Relaxed point defects in HfInAuPd (F-43m)

Each is one defect in a periodic cell, named by the atoms that it adds and removes. Nearby atoms may have rearranged, and its site needn't be the most stable one. Unless it was free, the lattice is the bulk crystal's, which may come from another functional.

One interstitial H atom (Au8HHf8In8Pd8), relaxed in r2SCAN with the lattice free:
33
Lattice="0.0235 -6.6392 -6.6739 -6.6182 -6.6182 0.0024 -6.6392 0.0234 -6.6739" pbc="T T T"
Au -11.548 -11.532 -11.66
Au -8.279 -8.226 -11.66
In -9.873 -9.927 -9.987
Hf -6.603 -9.899 -10.004
In -6.577 -6.603 -9.992
Hf -3.319 -6.615 -9.987
Au -8.292 -4.925 -8.436
Au -8.269 -11.566 -8.322
Au -4.979 -8.275 -8.263
Pd -8.28 -8.243 -8.346
Pd -4.949 -4.87 -8.346
Au -11.624 -8.258 -8.124
In -9.918 -6.552 -6.669
In -3.273 -6.57 -6.678
Hf -6.645 -6.548 -6.697
Hf -9.914 -3.278 -6.697
In -6.658 -9.954 -6.65
Hf 0.009 -6.581 -6.629
In -6.681 -3.315 -6.634
Hf -3.285 -3.287 -6.629
Pd -4.961 -8.258 -5.237
Au -8.259 -8.206 -4.986
Pd -8.315 -4.949 -4.972
Au -4.953 -4.937 -4.986
Pd -4.983 -1.617 -5.025
Pd -1.674 -4.97 -4.875
H -4.953 -8.249 -3.543
Hf -6.584 -9.88 -3.336
Hf -3.345 -6.641 -3.319
In -6.654 -6.531 -3.313
In -3.33 -3.234 -3.318
Pd -4.97 -4.937 -1.672
Pd -1.597 -1.606 -1.672
